Relaxed structures: Fm-3m Al(110) on C2/m ZnV2O6(001)

7 cells of Al(110) on 5 of ZnV2O6(001), with [1-12] along [1-10]; the film is strained by +2.5% and +0.2% in the plane and −0.9% along its normal. The learned potential PET-MAD placed the film on the substrate, for up to three pairs of terminations. DFT then relaxed up to 6 Å on each side of the interface, with the rest of the substrate held and the rest of the film rigid, and the same atoms of each slab alone.

The interface (Al63O120V40Zn20), relaxed in r2SCAN+rVV10:
243
Lattice="1.7477 4.6048 0 -15.7296 4.6048 0 0 0 50.4" pbc="T T F"
O -8.738 3.442 7.02
O -5.243 3.442 7.02
O -1.747 3.443 7.02
O -13.981 8.047 7.02
O -10.486 8.047 7.02
V -10.482 3.667 7.655
V -6.987 3.667 7.655
V -3.491 3.667 7.655
V 0.004 3.667 7.655
V -12.23 8.272 7.655
O -1.744 0.622 8.146
O -13.978 5.226 8.146
O -10.482 5.226 8.146
O -6.987 5.226 8.146
O -3.492 5.226 8.146
O -6.986 2.744 9.045
O -3.491 2.744 9.045
O 0.005 2.744 9.045
O -12.23 7.349 9.045
O -8.734 7.349 9.045
Zn -5.244 1.667 9.79
Zn -1.748 1.667 9.79
Zn -13.982 6.272 9.79
Zn -10.487 6.272 9.79
Zn -6.992 6.272 9.79
O 0.002 0.462 10.466
O -12.232 5.067 10.466
O -8.737 5.067 10.466
O -5.241 5.067 10.466
O -1.746 5.067 10.466
O -8.737 2.608 11.498
O -5.242 2.608 11.498
O -1.746 2.608 11.498
O -13.98 7.213 11.498
O -10.485 7.213 11.498
V -12.232 4.248 11.903
V -8.736 4.248 11.903
V -5.241 4.248 11.903
V -1.745 4.248 11.903
V -13.979 8.853 11.903
O -13.982 4.485 12.432
O -10.486 4.485 12.432
O -6.991 4.485 12.432
O -3.495 4.485 12.432
O 0 4.485 12.432
O -3.495 1.294 13.192
O 0 1.294 13.192
O -12.234 5.899 13.192
O -8.739 5.899 13.192
O -5.243 5.899 13.192
V -5.243 1.55 13.706
V -1.748 1.55 13.706
V -13.982 6.154 13.706
V -10.486 6.154 13.706
V -6.991 6.154 13.706
O -8.739 3.195 14.099
O -5.243 3.196 14.099
O -1.748 3.196 14.099
O -13.982 7.8 14.099
O -10.486 7.8 14.099
O -1.748 0.727 15.162
O -13.982 5.331 15.162
O -10.486 5.331 15.162
O -6.991 5.331 15.162
O -3.496 5.331 15.162
Zn -12.234 4.154 15.809
Zn -8.739 4.154 15.809
Zn -5.243 4.154 15.809
Zn -1.748 4.154 15.809
Zn -13.982 8.759 15.809
O -6.991 2.976 16.456
O -3.495 2.976 16.456
O 0 2.976 16.456
O -12.234 7.581 16.456
O -8.739 7.581 16.456
O 0 0.507 17.519
O -12.234 5.112 17.519
O -8.739 5.112 17.519
O -5.243 5.112 17.519
O -1.748 5.112 17.519
V -6.991 2.153 17.912
V -3.495 2.153 17.912
V 0 2.153 17.912
V -12.234 6.758 17.912
V -8.739 6.758 17.912
O -5.243 2.409 18.426
O -1.748 2.409 18.426
O -13.982 7.013 18.426
O -10.486 7.013 18.426
O -6.991 7.013 18.426
O -10.486 3.822 19.186
O -6.991 3.822 19.186
O -3.495 3.822 19.186
O 0 3.822 19.186
O -12.234 8.427 19.186
V -12.234 4.077 19.701
V -8.739 4.077 19.701
V -5.243 4.077 19.701
V -1.748 4.077 19.701
V -13.982 8.682 19.701
O -3.496 1.119 20.093
O 0 1.119 20.093
O -12.234 5.723 20.093
O -8.739 5.723 20.093
O -5.243 5.723 20.093
O -8.739 3.254 21.156
O -5.243 3.254 21.156
O -1.748 3.254 21.156
O -13.982 7.859 21.156
O -10.486 7.859 21.156
Zn -6.991 2.077 21.803
Zn -3.495 2.077 21.803
Zn 0 2.077 21.803
Zn -12.234 6.682 21.803
Zn -8.739 6.682 21.803
O -1.748 0.899 22.45
O -13.982 5.504 22.45
O -10.486 5.504 22.45
O -6.991 5.504 22.45
O -3.495 5.504 22.45
O -6.991 3.035 23.513
O -3.495 3.035 23.513
O 0 3.035 23.513
O -12.234 7.64 23.513
O -8.739 7.64 23.513
V -13.982 4.681 23.906
V -10.486 4.681 23.906
V -6.991 4.681 23.906
V -3.495 4.681 23.906
V 0 4.681 23.906
O 0 0.332 24.42
O -12.234 4.936 24.42
O -8.739 4.936 24.42
O -5.243 4.936 24.42
O -1.748 4.936 24.42
O -5.232 1.726 25.244
O -1.761 1.74 25.232
O -13.995 6.331 25.189
O -10.492 6.346 25.173
O -6.981 6.341 25.192
V -0.007 1.99 25.711
V -12.244 6.589 25.677
V -8.741 6.599 25.658
V -5.243 6.611 25.716
V -3.492 1.984 25.791
O -10.486 3.647 26.015
O -12.26 8.238 26.049
O -6.996 3.646 26.099
O 0.028 3.622 26.092
O -3.505 3.608 26.231
O -12.252 5.778 27.135
O -8.75 5.8 27.126
O -0.015 1.164 27.189
O -5.237 5.821 27.2
O -3.497 1.149 27.25
Zn -14.041 4.557 27.733
Zn -10.525 4.57 27.682
Zn -7.129 4.623 27.797
Zn -3.558 4.79 27.821
Zn 0.157 4.539 27.852
O -10.53 7.954 28.312
O -8.838 3.44 28.436
O -1.494 3.381 28.413
O -13.964 8.046 28.55
O -5.418 3.56 28.556
O -10.501 5.431 29.407
O -13.881 5.368 29.499
O -7.178 5.514 29.562
O -3.475 5.533 29.738
V -10.506 7.049 29.698
O -1.624 0.719 29.842
V -1.732 2.511 29.779
V -7.15 7.146 29.846
V -13.824 6.966 29.857
V -5.404 2.729 29.973
O -3.464 2.828 30.277
O -8.93 7.447 30.538
O -7.193 2.839 30.589
O -12.096 7.31 30.582
O 0.1 2.663 30.663
Al -3.117 4.417 31.119
Al -0.362 4.368 31.263
Al -7.809 3.644 32.156
Al -10.526 3.252 32.288
Al -14.98 6.534 32.31
Al -12.28 7.112 32.367
Al -5.292 4.433 32.485
Al -10.001 5.588 33.526
Al -13.953 8.884 33.549
Al -12.815 4.743 33.572
Al -7.204 6.054 33.605
Al -6.163 2.129 33.721
Al -3.486 2.797 33.718
Al -0.906 3.583 33.771
Al -8.165 3.825 35.028
Al -1.657 1.22 35.094
Al -10.885 3.217 35.064
Al -2.648 5.173 35.102
Al -14.627 6.494 35.068
Al -11.905 7.118 35.1
Al -5.375 4.475 35.172
Al -12.761 4.829 36.448
Al -10.004 5.498 36.428
Al -7.283 6.153 36.441
Al -6.29 2.2 36.498
Al -3.514 2.853 36.501
Al -0.755 3.525 36.52
Al -13.741 8.794 36.453
Al -1.642 1.217 37.873
Al -10.88 3.19 37.873
Al -8.134 3.848 37.873
Al -5.387 4.506 37.873
Al -2.641 5.164 37.873
Al -14.625 6.479 37.873
Al -11.879 7.137 37.873
Al -6.262 2.201 39.3
Al -3.516 2.859 39.3
Al -0.769 3.517 39.3
Al -12.754 4.833 39.3
Al -10.007 5.49 39.3
Al -7.261 6.148 39.3
Al -13.752 8.78 39.3
Al -1.644 1.215 40.647
Al -10.882 3.188 40.647
Al -8.135 3.846 40.647
Al -5.389 4.504 40.647
Al -2.643 5.162 40.647
Al -14.627 6.477 40.647
Al -11.881 7.135 40.647
Al -6.271 2.2 42.116
Al -3.524 2.858 42.116
Al -0.778 3.516 42.116
Al -12.762 4.831 42.116
Al -10.016 5.489 42.116
Al -7.269 6.147 42.116
Al -13.761 8.778 42.116
Al -1.65 1.211 43.396
Al -8.142 3.842 43.396
Al -5.396 4.5 43.396
Al -2.649 5.158 43.396
Al -14.634 6.474 43.396
Al -11.887 7.132 43.396
Al -9.141 7.789 43.396

The strained slab of Fm-3m Al(110) alone (Al63), relaxed in r2SCAN+rVV10:
63
Lattice="1.7477 4.6048 0 -15.7296 4.6048 0 0 0 25.6" pbc="T T F"
Al -1.697 1.228 7.172
Al -10.935 3.201 7.172
Al -8.188 3.859 7.172
Al -5.442 4.517 7.172
Al -2.695 5.175 7.172
Al -14.68 6.49 7.172
Al -11.933 7.148 7.172
Al -6.316 2.215 8.496
Al -3.569 2.872 8.496
Al -0.823 3.53 8.496
Al -12.807 4.846 8.496
Al -10.061 5.504 8.496
Al -7.314 6.162 8.496
Al -13.806 8.793 8.496
Al -1.696 1.228 9.959
Al -10.934 3.202 9.959
Al -8.188 3.859 9.959
Al -5.442 4.517 9.959
Al -2.695 5.175 9.959
Al -14.68 6.491 9.959
Al -11.933 7.149 9.959
Al -6.315 2.215 11.329
Al -3.569 2.873 11.329
Al -0.823 3.531 11.329
Al -12.807 4.846 11.329
Al -10.061 5.504 11.329
Al -7.314 6.162 11.329
Al -13.806 8.793 11.329
Al -1.696 1.228 12.793
Al -10.934 3.202 12.793
Al -8.187 3.86 12.793
Al -5.441 4.518 12.793
Al -2.694 5.175 12.793
Al -14.679 6.491 12.793
Al -11.932 7.149 12.793
Al -6.316 2.213 14.219
Al -3.569 2.871 14.219
Al -0.823 3.529 14.219
Al -12.807 4.844 14.219
Al -10.061 5.502 14.219
Al -7.314 6.16 14.219
Al -13.806 8.791 14.219
Al -1.697 1.226 15.567
Al -8.189 3.858 15.567
Al -5.442 4.516 15.567
Al -2.696 5.173 15.567
Al -14.68 6.489 15.567
Al -11.934 7.147 15.567
Al -9.187 7.805 15.567
Al -6.324 2.212 17.035
Al -3.577 2.869 17.035
Al -0.831 3.527 17.035
Al -12.816 4.843 17.035
Al -10.069 5.501 17.035
Al -7.323 6.159 17.035
Al -13.814 8.79 17.035
Al -1.704 1.223 18.315
Al -8.195 3.854 18.315
Al -5.449 4.512 18.315
Al -2.702 5.17 18.315
Al -14.687 6.486 18.315
Al -11.941 7.143 18.315
Al -9.194 7.801 18.315
